Relaxed structures from a DFT study of a neutral C atom on Si's site in clean Si(001)-2×1, with its top layer of Ge

They can include metastable forms and reference structures, such as a clean host or a free molecule. Learned potentials proposed many of the starting structures, and made any amorphous part.

A slab (CGe16H32Si207), relaxed in r2SCAN+rVV10 with the first 64 atoms held:
256
Lattice="15.3748 0 0 0 15.3748 0 0 0 32.5" pbc="T T F"
H 1.133 1.922 6
H 2.711 1.922 6
H 4.977 1.922 6
H 6.554 1.922 6
H 8.82 1.922 6
H 10.398 1.922 6
H 12.664 1.922 6
H 14.242 1.922 6
H 1.133 5.766 6
H 2.711 5.766 6
H 4.977 5.766 6
H 6.554 5.766 6
H 8.82 5.766 6
H 10.398 5.766 6
H 12.664 5.766 6
H 14.242 5.766 6
H 1.133 9.609 6
H 2.711 9.609 6
H 4.977 9.609 6
H 6.554 9.609 6
H 8.82 9.609 6
H 10.398 9.609 6
H 12.664 9.609 6
H 14.242 9.609 6
H 1.133 13.453 6
H 2.711 13.453 6
H 4.977 13.453 6
H 6.554 13.453 6
H 8.82 13.453 6
H 10.398 13.453 6
H 12.664 13.453 6
H 14.242 13.453 6
Si 0 1.922 6.968
Si 3.844 1.922 6.968
Si 7.687 1.922 6.968
Si 11.531 1.922 6.968
Si 0 5.766 6.968
Si 3.844 5.766 6.968
Si 7.687 5.766 6.968
Si 11.531 5.766 6.968
Si 0 9.609 6.968
Si 3.844 9.609 6.968
Si 7.687 9.609 6.968
Si 11.531 9.609 6.968
Si 0 13.453 6.968
Si 3.844 13.453 6.968
Si 7.687 13.453 6.968
Si 11.531 13.453 6.968
Si 0 0 8.327
Si 3.844 0 8.327
Si 7.687 0 8.327
Si 11.531 0 8.327
Si 0 3.844 8.327
Si 3.844 3.844 8.327
Si 7.687 3.844 8.327
Si 11.531 3.844 8.327
Si 0 7.687 8.327
Si 3.844 7.687 8.327
Si 7.687 7.687 8.327
Si 11.531 7.687 8.327
Si 0 11.531 8.327
Si 3.844 11.531 8.327
Si 7.687 11.531 8.327
Si 11.531 11.531 8.327
Si 1.922 -0.001 9.681
Si 5.765 -0.001 9.688
Si 9.609 -0.001 9.681
Si 1.922 3.843 9.681
Si 5.766 3.843 9.687
Si 9.61 3.843 9.681
Si 13.453 3.843 9.687
Si 1.921 7.688 9.681
Si 5.765 7.688 9.687
Si 9.609 7.688 9.681
Si 13.453 7.688 9.687
Si 1.922 11.532 9.681
Si 5.766 11.532 9.688
Si 9.61 11.532 9.681
Si 13.453 11.534 9.689
Si 13.453 15.371 9.689
Si 1.922 1.921 11.036
Si 5.766 1.921 11.048
Si 9.61 1.921 11.036
Si 13.453 1.92 11.046
Si 1.921 5.766 11.035
Si 5.766 5.766 11.047
Si 9.61 5.765 11.035
Si 13.453 5.766 11.047
Si 1.921 9.61 11.036
Si 5.766 9.61 11.048
Si 9.609 9.61 11.036
Si 13.453 9.611 11.046
Si 1.922 13.453 11.038
Si 9.609 13.453 11.038
Si 5.766 13.453 11.051
Si 13.453 13.453 11.059
Si 0.006 1.919 12.399
Si 3.836 1.921 12.4
Si 7.695 1.92 12.4
Si 11.525 1.92 12.399
Si 0.007 5.765 12.4
Si 3.836 5.766 12.399
Si 7.695 5.765 12.399
Si 11.524 5.766 12.4
Si 0.006 9.611 12.399
Si 3.836 9.611 12.4
Si 7.695 9.61 12.4
Si 11.525 9.612 12.399
Si 0.013 13.452 12.41
Si 3.836 13.454 12.404
Si 7.695 13.452 12.404
Si 11.519 13.454 12.41
Si 0.019 0.003 13.765
Si 3.835 0.001 13.763
Si 7.704 0 13.762
Si 11.52 0.005 13.768
Si 0.005 3.84 13.756
Si 3.829 3.844 13.756
Si 7.695 3.843 13.757
Si 11.518 3.842 13.755
Si 0.013 7.689 13.755
Si 3.836 7.688 13.757
Si 7.702 7.687 13.756
Si 11.525 7.691 13.756
Si 0.011 11.526 13.768
Si 3.828 11.531 13.762
Si 7.696 11.53 13.763
Si 11.512 11.528 13.765
Si 5.771 0.001 15.096
Si 1.915 3.841 15.135
Si 5.76 3.844 15.091
Si 9.608 3.842 15.135
Si 13.448 3.841 15.093
Si 1.923 7.69 15.135
Si 5.771 7.687 15.091
Si 9.616 7.69 15.135
Si 13.458 7.69 15.093
Si 5.76 11.53 15.096
Si 13.447 11.534 15.097
Si 13.459 15.371 15.097
Si 1.93 0.008 15.153
Si 9.608 0.01 15.154
Si 1.923 11.521 15.154
Si 9.601 11.523 15.153
Si 5.767 1.924 16.444
Si 13.454 1.918 16.441
Si 5.765 5.766 16.438
Si 13.453 5.766 16.439
Si 5.764 9.607 16.444
Si 13.452 9.613 16.442
Si 5.766 13.453 16.442
Si 1.933 1.935 16.525
Si 9.597 1.937 16.527
Si 1.912 5.765 16.493
Si 9.619 5.766 16.493
Si 1.934 9.594 16.528
Si 9.598 9.596 16.525
Si 1.914 13.452 16.509
Si 9.617 13.454 16.509
Si 13.453 13.453 16.454
Si 11.566 1.918 17.833
Si 15.341 1.92 17.835
Si 3.863 5.763 17.812
Si 7.668 5.768 17.812
Si 11.566 5.764 17.829
Si 15.34 5.767 17.829
Si 11.565 9.611 17.835
Si 15.34 9.613 17.833
Si 3.87 13.45 17.824
Si 7.661 13.456 17.824
Si 11.567 13.454 17.85
Si 15.339 13.451 17.85
Si 3.898 1.942 17.855
Si 7.632 1.948 17.861
Si 3.899 9.583 17.86
Si 7.633 9.589 17.855
Si 7.622 0.003 19.18
Si 11.562 0.007 19.208
Si 15.298 0.004 19.204
Si 11.611 3.839 19.184
Si 15.339 3.843 19.186
Si 3.946 3.882 19.212
Si 7.628 3.891 19.22
Si 3.902 7.64 19.22
Si 7.585 7.648 19.212
Si 11.567 7.687 19.186
Si 15.295 7.692 19.184
Si 3.91 11.528 19.18
Si 7.664 11.533 19.179
Si 11.608 11.526 19.204
Si 15.344 11.524 19.209
Si 3.866 15.373 19.179
Si 1.952 3.832 20.415
Si 9.636 3.839 20.418
Si 1.895 7.692 20.418
Si 9.579 7.699 20.416
Si 9.634 11.538 20.449
Si 1.897 15.368 20.45
Si 9.579 0.009 20.456
Si 1.952 11.523 20.456
Si 5.739 0.027 20.609
Si 5.792 11.504 20.609
Si 13.427 0.014 20.674
Si 13.479 3.846 20.651
Si 5.789 4.095 20.742
Si 5.742 7.436 20.742
Si 13.426 7.684 20.651
Si 13.479 11.516 20.674
Si 2.005 5.762 21.719
Si 9.526 5.769 21.72
Si 1.929 1.922 21.778
Si 9.588 1.938 21.792
Si 1.943 9.594 21.792
Si 9.602 9.61 21.777
Si 1.923 13.448 21.793
Si 9.608 13.458 21.793
C 5.765 5.765 21.853
Si 5.768 1.997 21.966
Si 13.453 5.765 22.042
Si 5.763 9.535 21.965
Si 5.766 13.453 22.011
Si 13.449 1.947 22.076
Si 13.457 9.583 22.076
Si 13.453 13.453 22.051
Si 4.088 5.68 22.944
Si 7.442 5.851 22.945
Si 3.802 2.054 23.246
Si 7.729 9.477 23.245
Si 0.111 1.806 23.319
Si 7.714 1.76 23.264
Si 11.411 2.092 23.315
Si 11.373 5.659 23.252
Si 0.159 5.87 23.251
Si 0.12 9.438 23.316
Si 11.42 9.724 23.319
Si 3.818 9.771 23.264
Si 3.772 13.344 23.285
Si 11.443 13.338 23.306
Si 0.088 13.566 23.306
Si 7.759 13.563 23.285
Ge 8.399 3.899 23.942
Ge 3.131 7.632 23.941
Ge 2.93 0.027 24.108
Ge 10.575 0.022 24.104
Ge 1.077 3.858 24.056
Ge 10.454 7.671 24.055
Ge 0.957 11.508 24.104
Ge 8.6 11.504 24.109
Ge 3.545 3.974 24.708
Ge 7.986 7.557 24.707
Ge 10.776 3.913 24.868
Ge 0.755 7.616 24.867
Ge 3.343 11.54 24.892
Ge 10.978 11.534 24.908
Ge 0.552 15.37 24.908
Ge 8.189 15.367 24.892

A slab (CGe16H32Si207), relaxed in r2SCAN+rVV10 with the first 64 atoms held:
256
Lattice="15.3748 0 0 0 15.3748 0 0 0 32.5" pbc="T T F"
H 1.133 1.922 6
H 2.711 1.922 6
H 4.977 1.922 6
H 6.554 1.922 6
H 8.82 1.922 6
H 10.398 1.922 6
H 12.664 1.922 6
H 14.242 1.922 6
H 1.133 5.766 6
H 2.711 5.766 6
H 4.977 5.766 6
H 6.554 5.766 6
H 8.82 5.766 6
H 10.398 5.766 6
H 12.664 5.766 6
H 14.242 5.766 6
H 1.133 9.609 6
H 2.711 9.609 6
H 4.977 9.609 6
H 6.554 9.609 6
H 8.82 9.609 6
H 10.398 9.609 6
H 12.664 9.609 6
H 14.242 9.609 6
H 1.133 13.453 6
H 2.711 13.453 6
H 4.977 13.453 6
H 6.554 13.453 6
H 8.82 13.453 6
H 10.398 13.453 6
H 12.664 13.453 6
H 14.242 13.453 6
Si 0 1.922 6.968
Si 3.844 1.922 6.968
Si 7.687 1.922 6.968
Si 11.531 1.922 6.968
Si 0 5.766 6.968
Si 3.844 5.766 6.968
Si 7.687 5.766 6.968
Si 11.531 5.766 6.968
Si 0 9.609 6.968
Si 3.844 9.609 6.968
Si 7.687 9.609 6.968
Si 11.531 9.609 6.968
Si 0 13.453 6.968
Si 3.844 13.453 6.968
Si 7.687 13.453 6.968
Si 11.531 13.453 6.968
Si 0 0 8.327
Si 3.844 0 8.327
Si 7.687 0 8.327
Si 11.531 0 8.327
Si 0 3.844 8.327
Si 3.844 3.844 8.327
Si 7.687 3.844 8.327
Si 11.531 3.844 8.327
Si 0 7.687 8.327
Si 3.844 7.687 8.327
Si 7.687 7.687 8.327
Si 11.531 7.687 8.327
Si 0 11.531 8.327
Si 3.844 11.531 8.327
Si 7.687 11.531 8.327
Si 11.531 11.531 8.327
Si 5.766 -0.001 9.686
Si 9.61 -0.001 9.681
Si 13.453 0 9.686
Si 1.921 3.842 9.683
Si 5.766 3.843 9.686
Si 9.609 3.843 9.681
Si 13.453 3.843 9.686
Si 1.922 7.689 9.683
Si 5.766 7.688 9.686
Si 9.609 7.688 9.681
Si 13.453 7.688 9.686
Si 1.922 11.535 9.684
Si 5.766 11.531 9.686
Si 9.609 11.532 9.681
Si 13.453 11.532 9.686
Si 1.922 15.371 9.684
Si 1.922 1.918 11.039
Si 5.767 1.92 11.046
Si 9.609 1.921 11.036
Si 13.452 1.921 11.046
Si 1.922 5.766 11.038
Si 5.766 5.765 11.045
Si 9.609 5.766 11.036
Si 13.453 5.766 11.045
Si 1.922 9.613 11.039
Si 5.766 9.611 11.046
Si 9.609 9.611 11.036
Si 13.452 9.611 11.046
Si 1.922 13.453 11.049
Si 5.767 13.453 11.046
Si 9.609 13.453 11.039
Si 13.451 13.453 11.046
Si 0.003 1.916 12.401
Si 3.84 1.918 12.4
Si 7.694 1.92 12.4
Si 11.525 1.92 12.4
Si 0.004 5.766 12.4
Si 3.84 5.765 12.4
Si 7.693 5.766 12.398
Si 11.525 5.765 12.398
Si 0.004 9.613 12.4
Si 3.84 9.615 12.401
Si 7.694 9.611 12.4
Si 11.524 9.611 12.4
Si 3.846 13.454 12.408
Si 7.693 13.454 12.402
Si 11.526 13.452 12.402
Si 15.372 13.452 12.408
Si 3.843 0.002 13.768
Si 7.694 0 13.763
Si 11.518 -0.001 13.761
Si 0.012 3.84 13.754
Si 3.841 3.841 13.756
Si 7.701 3.843 13.755
Si 11.526 3.843 13.756
Si 0.003 7.691 13.756
Si 3.832 7.691 13.754
Si 7.693 7.688 13.756
Si 11.517 7.688 13.756
Si 0.001 11.53 13.768
Si 3.848 11.533 13.769
Si 7.7 11.532 13.761
Si 11.524 11.531 13.763
Si 15.37 15.373 13.769
Si 5.774 0.01 15.118
Si 13.436 -0.001 15.117
Si 1.927 3.841 15.128
Si 5.773 3.842 15.096
Si 9.614 3.844 15.133
Si 13.458 3.838 15.094
Si 1.917 7.69 15.128
Si 5.761 7.693 15.094
Si 9.605 7.687 15.133
Si 13.446 7.689 15.096
Si 1.924 11.537 15.13
Si 5.783 11.532 15.117
Si 9.612 11.534 15.139
Si 13.445 11.521 15.118
Si 1.919 15.369 15.13
Si 9.606 15.372 15.139
Si 5.761 5.768 16.434
Si 13.457 5.763 16.434
Si 1.925 1.915 16.488
Si 5.786 1.938 16.472
Si 9.612 1.922 16.499
Si 13.442 1.93 16.464
Si 1.922 5.766 16.489
Si 9.609 5.766 16.498
Si 1.918 9.616 16.488
Si 5.777 9.602 16.464
Si 9.606 9.609 16.499
Si 13.433 9.593 16.472
Si 13.438 13.446 16.467
Si 1.922 13.453 16.504
Si 5.781 13.46 16.467
Si 9.609 13.453 16.511
Si 3.869 1.926 17.826
Si 15.355 1.908 17.822
Si 3.869 5.775 17.819
Si 7.65 5.77 17.818
Si 11.568 5.761 17.818
Si 15.349 5.756 17.82
Si 3.863 9.623 17.822
Si 15.349 9.605 17.826
Si 15.344 13.444 17.834
Si 3.875 13.462 17.834
Si 7.692 1.949 17.863
Si 11.54 1.933 17.853
Si 7.678 9.598 17.853
Si 11.527 9.582 17.863
Si 11.542 13.441 17.863
Si 7.676 13.465 17.863
Si 3.915 0.01 19.19
Si 7.688 0.027 19.219
Si 11.598 0.006 19.203
Si 15.325 3.827 19.169
Si 3.861 3.852 19.173
Si 7.667 3.885 19.221
Si 11.531 3.866 19.209
Si 11.552 7.646 19.221
Si 3.894 7.704 19.169
Si 7.688 7.665 19.209
Si 15.358 7.68 19.173
Si 3.865 11.541 19.19
Si 7.62 11.525 19.203
Si 11.53 11.504 19.219
Si 15.304 11.521 19.19
Si 15.353 15.365 19.19
Si 9.661 0.071 20.497
Si 1.899 3.851 20.453
Si 1.945 7.681 20.453
Si 1.894 11.534 20.453
Si 9.557 11.46 20.497
Si 1.95 15.372 20.453
Si 5.796 0.021 20.64
Si 13.44 3.819 20.592
Si 5.738 3.851 20.597
Si 9.605 4.114 20.554
Si 9.614 7.417 20.554
Si 5.779 7.712 20.592
Si 13.48 7.68 20.597
Si 5.734 11.547 20.642
Si 13.422 11.51 20.64
Si 13.484 15.358 20.642
C 9.609 5.765 21.571
Si 1.921 1.924 21.782
Si 9.608 2.074 21.835
Si 1.922 5.766 21.811
Si 9.611 9.457 21.834
Si 1.923 9.608 21.782
Si 1.922 13.453 21.799
Si 9.609 13.453 21.79
Si 13.371 5.746 21.935
Si 5.848 5.785 21.936
Si 13.455 1.913 22.018
Si 5.755 1.95 22.02
Si 5.764 9.618 22.018
Si 13.463 9.58 22.02
Si 13.451 13.43 22.031
Si 5.768 13.476 22.031
Si 8.081 5.75 22.831
Si 11.138 5.78 22.83
Si 3.759 1.809 23.283
Si 0.081 2.043 23.282
Si 7.733 2.156 23.313
Si 0 5.63 23.28
Si 3.843 5.9 23.28
Si 11.485 9.375 23.313
Si 3.763 9.487 23.283
Si 0.085 9.721 23.283
Si 0.075 13.31 23.301
Si 7.777 13.417 23.286
Si 11.442 13.489 23.286
Si 3.769 13.595 23.3
Si 11.494 1.719 23.354
Si 7.725 9.813 23.353
Ge 10.533 3.759 23.978
Ge 8.686 7.772 23.977
Ge 8.616 0.109 24.119
Ge 2.927 3.874 24.087
Ge 0.916 7.656 24.087
Ge 10.602 11.422 24.119
Ge 2.911 11.538 24.102
Ge 0.933 15.366 24.102
Ge 8.189 4.122 24.692
Ge 11.029 7.409 24.692
Ge 3.313 0.018 24.903
Ge 0.533 3.848 24.884
Ge 3.31 7.682 24.883
Ge 0.53 11.512 24.903
Ge 8.225 11.613 24.904
Ge 10.993 15.293 24.904

A slab (CGe16H32Si207), relaxed in r2SCAN+rVV10 with the first 64 atoms held:
256
Lattice="15.3748 0 0 0 15.3748 0 0 0 32.5" pbc="T T F"
H 1.133 1.922 6
H 2.711 1.922 6
H 4.977 1.922 6
H 6.554 1.922 6
H 8.82 1.922 6
H 10.398 1.922 6
H 12.664 1.922 6
H 14.242 1.922 6
H 1.133 5.766 6
H 2.711 5.766 6
H 4.977 5.766 6
H 6.554 5.766 6
H 8.82 5.766 6
H 10.398 5.766 6
H 12.664 5.766 6
H 14.242 5.766 6
H 1.133 9.609 6
H 2.711 9.609 6
H 4.977 9.609 6
H 6.554 9.609 6
H 8.82 9.609 6
H 10.398 9.609 6
H 12.664 9.609 6
H 14.242 9.609 6
H 1.133 13.453 6
H 2.711 13.453 6
H 4.977 13.453 6
H 6.554 13.453 6
H 8.82 13.453 6
H 10.398 13.453 6
H 12.664 13.453 6
H 14.242 13.453 6
Si 0 1.922 6.968
Si 3.844 1.922 6.968
Si 7.687 1.922 6.968
Si 11.531 1.922 6.968
Si 0 5.766 6.968
Si 3.844 5.766 6.968
Si 7.687 5.766 6.968
Si 11.531 5.766 6.968
Si 0 9.609 6.968
Si 3.844 9.609 6.968
Si 7.687 9.609 6.968
Si 11.531 9.609 6.968
Si 0 13.453 6.968
Si 3.844 13.453 6.968
Si 7.687 13.453 6.968
Si 11.531 13.453 6.968
Si 0 0 8.327
Si 3.844 0 8.327
Si 7.687 0 8.327
Si 11.531 0 8.327
Si 0 3.844 8.327
Si 3.844 3.844 8.327
Si 7.687 3.844 8.327
Si 11.531 3.844 8.327
Si 0 7.687 8.327
Si 3.844 7.687 8.327
Si 7.687 7.687 8.327
Si 11.531 7.687 8.327
Si 0 11.531 8.327
Si 3.844 11.531 8.327
Si 7.687 11.531 8.327
Si 11.531 11.531 8.327
Si 5.766 0 9.686
Si 9.609 -0.001 9.681
Si 13.453 0 9.686
Si 1.922 3.842 9.683
Si 5.766 3.843 9.686
Si 9.609 3.843 9.681
Si 13.453 3.843 9.686
Si 1.921 7.689 9.683
Si 5.766 7.688 9.686
Si 9.609 7.688 9.681
Si 13.453 7.688 9.686
Si 1.922 11.535 9.684
Si 5.766 11.532 9.686
Si 9.61 11.532 9.681
Si 13.453 11.531 9.686
Si 1.922 15.371 9.684
Si 1.922 1.918 11.039
Si 5.766 1.921 11.046
Si 9.609 1.92 11.036
Si 13.452 1.92 11.046
Si 1.922 5.766 11.038
Si 5.766 5.766 11.045
Si 9.609 5.766 11.036
Si 13.453 5.765 11.045
Si 1.922 9.613 11.039
Si 5.766 9.611 11.046
Si 9.609 9.611 11.036
Si 13.452 9.611 11.046
Si 1.922 13.453 11.049
Si 5.767 13.453 11.046
Si 9.609 13.453 11.039
Si 13.452 13.453 11.046
Si 0.004 1.918 12.401
Si 3.84 1.917 12.402
Si 7.694 1.919 12.4
Si 11.524 1.921 12.4
Si 0.004 5.765 12.4
Si 3.84 5.766 12.4
Si 7.693 5.765 12.398
Si 11.525 5.766 12.398
Si 0.004 9.614 12.402
Si 3.84 9.613 12.4
Si 7.694 9.61 12.4
Si 11.525 9.612 12.4
Si 3.846 13.453 12.408
Si 7.692 13.452 12.402
Si 11.526 13.454 12.402
Si 15.372 13.453 12.408
Si 0.001 0.001 13.768
Si 3.848 -0.001 13.769
Si 11.524 0.001 13.763
Si 0.003 3.84 13.756
Si 3.832 3.841 13.754
Si 7.693 3.842 13.756
Si 11.517 3.844 13.755
Si 0.012 7.69 13.754
Si 3.841 7.691 13.756
Si 7.701 7.687 13.755
Si 11.526 7.689 13.756
Si 3.843 11.53 13.768
Si 7.694 11.53 13.763
Si 11.518 11.533 13.761
Si 15.371 11.532 13.77
Si 7.7 15.373 13.761
Si 5.782 -0.001 15.117
Si 13.445 0.01 15.118
Si 1.917 3.841 15.128
Si 5.761 3.838 15.094
Si 9.604 3.844 15.133
Si 13.446 3.843 15.096
Si 1.926 7.69 15.128
Si 5.773 7.689 15.095
Si 9.614 7.687 15.133
Si 13.458 7.693 15.094
Si 1.919 11.537 15.13
Si 5.774 11.521 15.118
Si 9.606 11.534 15.139
Si 13.436 11.532 15.117
Si 1.924 15.369 15.13
Si 9.612 15.372 15.139
Si 5.761 5.763 16.435
Si 13.457 5.768 16.435
Si 1.918 1.915 16.489
Si 5.777 1.93 16.464
Si 9.606 1.922 16.5
Si 13.433 1.938 16.472
Si 1.922 5.766 16.489
Si 9.609 5.766 16.498
Si 1.925 9.616 16.489
Si 5.786 9.593 16.472
Si 9.612 9.609 16.5
Si 13.442 9.601 16.464
Si 5.781 13.446 16.467
Si 1.922 13.453 16.504
Si 9.609 13.453 16.511
Si 13.438 13.46 16.467
Si 3.863 1.907 17.822
Si 15.349 1.927 17.826
Si 3.869 5.756 17.82
Si 7.65 5.761 17.818
Si 11.568 5.77 17.818
Si 15.349 5.775 17.82
Si 3.869 9.605 17.826
Si 15.355 9.624 17.822
Si 3.875 13.444 17.835
Si 15.344 13.462 17.835
Si 7.678 1.934 17.853
Si 11.527 1.949 17.863
Si 7.691 9.582 17.863
Si 11.54 9.597 17.853
Si 7.676 13.441 17.863
Si 11.542 13.465 17.863
Si 7.62 0.007 19.202
Si 11.53 0.027 19.219
Si 15.304 0.011 19.19
Si 3.894 3.827 19.169
Si 7.688 3.867 19.209
Si 11.552 3.885 19.221
Si 15.358 3.852 19.173
Si 7.667 7.646 19.221
Si 3.861 7.68 19.173
Si 11.53 7.664 19.209
Si 15.325 7.704 19.169
Si 3.915 11.521 19.19
Si 7.688 11.504 19.219
Si 11.599 11.524 19.203
Si 15.353 11.541 19.19
Si 3.866 15.365 19.19
Si 1.894 -0.001 20.453
Si 9.557 0.071 20.497
Si 1.946 3.851 20.453
Si 1.898 7.681 20.453
Si 1.95 11.534 20.453
Si 9.661 11.459 20.497
Si 13.423 0.021 20.641
Si 5.779 3.819 20.592
Si 13.481 3.852 20.597
Si 9.614 4.113 20.555
Si 9.604 7.418 20.555
Si 5.738 7.679 20.596
Si 13.44 7.712 20.592
Si 5.796 11.511 20.641
Si 13.484 11.548 20.642
Si 5.734 15.358 20.642
C 9.61 5.766 21.571
Si 1.923 1.923 21.783
Si 9.611 2.074 21.835
Si 1.922 5.766 21.81
Si 9.608 9.457 21.836
Si 1.921 9.609 21.783
Si 1.922 13.454 21.798
Si 9.61 13.452 21.788
Si 5.848 5.745 21.935
Si 13.371 5.786 21.935
Si 5.764 1.912 22.019
Si 13.463 1.951 22.02
Si 5.756 9.58 22.02
Si 13.455 9.618 22.019
Si 5.768 13.43 22.031
Si 13.451 13.476 22.031
Si 8.082 5.779 22.83
Si 11.137 5.752 22.83
Si 0.085 1.807 23.284
Si 3.764 2.045 23.284
Si 11.486 2.158 23.313
Si 3.844 5.632 23.279
Si 0.001 5.898 23.279
Si 7.733 9.373 23.313
Si 0.081 9.485 23.284
Si 3.759 9.723 23.283
Si 3.769 13.312 23.3
Si 11.441 13.419 23.285
Si 7.778 13.487 23.285
Si 0.076 13.593 23.3
Si 7.725 1.717 23.354
Si 11.494 9.814 23.354
Ge 8.686 3.757 23.977
Ge 10.533 7.774 23.978
Ge 10.604 0.111 24.12
Ge 0.917 3.872 24.086
Ge 2.927 7.658 24.085
Ge 8.616 11.42 24.119
Ge 0.934 11.537 24.102
Ge 2.91 15.368 24.102
Ge 11.029 4.124 24.692
Ge 8.19 7.407 24.692
Ge 0.53 0.016 24.903
Ge 3.31 3.85 24.884
Ge 0.535 7.68 24.884
Ge 3.314 11.514 24.903
Ge 10.993 11.615 24.903
Ge 8.227 15.291 24.903
